Relaxed surfaces of Mg15Te4Se11 (P-3m1)

Miller indices refer to the conventional cell with roughly a = 4.0 Å, c = 48.5 Å. A slab's termination, or an adsorbate's site, needn't be the most stable one. Unless it was free, the lattice is the bulk crystal's, which may come from another functional.

A (0 1 -1 10) slab (60 Mg, 44 Se and 16 Te atoms), relaxed in r2SCAN with the first 60 atoms held:
120
Lattice="3.9619 0 0 0 59.4309 0 0 0 23.4629" pbc="T T F"
Mg 0 8.446 9.962
Se 1.981 10.377 9.997
Mg 0 12.311 10.03
Mg 0 4.221 10.148
Te 1.981 6.33 10.057
Se 1.981 14.245 10.064
Mg 0 16.179 10.097
Se 1.981 18.113 10.13
Te 1.981 2.111 10.239
Mg 0 20.047 10.164
Se 1.981 21.98 10.197
Mg 0 23.914 10.23
Mg 0 0 10.331
Se 1.981 25.848 10.264
Mg 0 27.782 10.297
Se 1.981 29.715 10.331
Mg 0 31.649 10.364
Se 1.981 33.583 10.398
Mg 0 35.517 10.431
Te 1.981 57.32 10.422
Se 1.981 37.45 10.464
Mg 0 39.384 10.498
Se 1.981 41.318 10.531
Mg 0 55.21 10.514
Mg 0 43.252 10.565
Se 1.981 45.186 10.598
Mg 0 47.12 10.631
Te 1.981 53.1 10.605
Se 1.981 49.054 10.664
Mg 0 50.985 10.7
Mg 1.981 10.427 12.763
Se 0 12.358 12.799
Mg 1.981 14.292 12.832
Mg 1.981 6.202 12.949
Te 0 8.311 12.858
Se 0 16.226 12.865
Mg 1.981 18.16 12.898
Se 0 20.094 12.932
Te 0 4.091 13.041
Mg 1.981 22.028 12.965
Se 0 23.961 12.999
Mg 1.981 25.895 13.032
Mg 1.981 1.981 13.132
Se 0 27.829 13.065
Mg 1.981 29.763 13.099
Se 0 31.696 13.132
Mg 1.981 33.63 13.166
Se 0 35.564 13.199
Mg 1.981 37.498 13.233
Te 0 59.301 13.224
Se 0 39.431 13.266
Mg 1.981 41.365 13.299
Se 0 43.299 13.333
Mg 1.981 57.191 13.315
Mg 1.981 45.233 13.366
Se 0 47.167 13.399
Mg 1.981 49.101 13.433
Te 0 55.081 13.406
Se 0 51.035 13.466
Mg 1.981 52.966 13.501
Te 0 4.216 7.021
Se 0 8.406 7.188
Se 0 12.327 7.247
Te 0 59.358 7.219
Mg 1.981 6.421 7.274
Se 0 16.221 7.311
Mg 1.981 2.086 7.383
Mg 1.981 10.377 7.393
Se 0 20.1 7.377
Se 0 23.972 7.444
Te 0 55.131 7.391
Mg 1.981 14.281 7.464
Mg 1.981 18.163 7.532
Se 0 27.84 7.511
Te 0 50.956 7.53
Mg 1.981 22.036 7.598
Se 0 31.705 7.578
Se 0 35.565 7.644
Mg 1.981 57.252 7.574
Mg 1.981 25.906 7.665
Mg 1.981 29.772 7.732
Se 0 39.417 7.71
Mg 1.981 33.634 7.799
Se 0 43.253 7.774
Mg 1.981 53.046 7.759
Mg 1.981 37.489 7.866
Mg 1.981 41.332 7.933
Se 0 47.054 7.862
Mg 1.981 45.149 8.004
Mg 1.981 48.923 8.004
Mg 0 12.489 15.459
Mg 0 16.262 15.459
Mg 0 20.08 15.53
Se 1.981 14.358 15.6
Mg 0 23.923 15.596
Mg 0 8.366 15.704
Se 1.981 18.158 15.689
Mg 0 27.778 15.663
Mg 0 31.64 15.73
Se 1.981 21.994 15.753
Se 1.981 25.847 15.819
Mg 0 35.506 15.797
Mg 0 4.159 15.889
Te 1.981 10.455 15.933
Se 1.981 29.707 15.885
Mg 0 39.376 15.865
Mg 0 43.249 15.931
Se 1.981 33.572 15.952
Se 1.981 37.44 16.019
Mg 0 47.131 15.999
Te 1.981 6.281 16.072
Se 1.981 41.312 16.086
Mg 0 51.034 16.07
Mg 0 59.326 16.08
Te 1.981 2.053 16.244
Se 1.981 45.191 16.152
Se 1.981 49.084 16.216
Mg 0 54.991 16.189
Se 1.981 53.006 16.275
Te 1.981 57.196 16.442
